ZnCdTaN3 (C2/m)

This crystal was derived from Mg2TaN3 (C2/m; itself a constructed crystal) by replacing Mg by Cd, then replacing 50% of the Cd by Zn in an ordered pattern.

Method
We optimised the atoms and lattice with plane-wave PBEsol in our DFT code, keeping the symmetry. We then ran the hybrid HSE06 (VASP) on the result. For comparison we relaxed it with the machine-learned potential PET-OMAD-S.

Computing times, on virtual CPUs of a shared AMD EPYC server
Method | k-points | One run
PBEsol (our DFT code) | 6×6×5 | 35 s on 1 CPU
r2SCAN (our DFT code) | 6×6×5 | 32 s on 1 CPU
TASK (VASP) | 6×6×5 | not given
DD-r2SCANH (our DFT code) | 3×3×3 | 63 s on 1 CPU
HSE06 (VASP) | 3×3×3 | not given
PET-OMAD-S | n/a | under 1 s on 1 CPU
One run is the wall time to compute the 12-atom cell from scratch, at fixed geometry with those k-points, plus any analysis of its bands, orbitals and charges, which differs between methods. One run of DD-r2SCANH (our DFT code) leaves out the run for its permittivity. Semilocal runs correct the energies, forces and stresses of HSE06 (VASP) for a coarse k-mesh, and a single run's time leaves them out.

A machine-learned potential finds that this structure, once disturbed, distorts and gains at least 51 meV per atom. The HSE06 k-mesh is coarse, which can put its gap about 0.05 eV off.

Structure
data_ZnCdTaN3
_symmetry_space_group_name_H-M 'C2/m'
_symmetry_Int_Tables_number 12
_cell_length_a 5.503
_cell_length_b 9.454
_cell_length_c 5.48
_cell_angle_alpha 90
_cell_angle_beta 104.83
_cell_angle_gamma 90
loop_
_atom_site_label
_atom_site_fract_x
_atom_site_fract_y
_atom_site_fract_z
N1 0.185 0 0.7338
N2 0.2705 0.1718 0.2943
Zn1 0 0 0
Zn2 0 0.5 0.5
Cd1 0 0.3407 0
Ta1 0 0.1683 0.5

Ta has 6 N at 2.08 to 2.13 Å; Cd has 6 N at 2.29 to 2.48 Å.

Properties
Band gap (eV): PBEsol gives 1.13, HSE06 gives 2.19
Formation energy (eV/atom): PBEsol gives −0.284, PET-OMAD-S gives −0.336
Volume per atom (Å³): PBEsol gives 11.48, PET-OMAD-S gives 11.44
Harmonic-mean electron mass (m_e): PBEsol gives 0.586
Mean electronic permittivity: PBEsol gives 11.36

In PBEsol the gap is indirect; the valence edge is mainly N p.

Stability
At 0 K, PBEsol finds it unstable, with imaginary vibration at the zone centre (down to 104i cm⁻¹).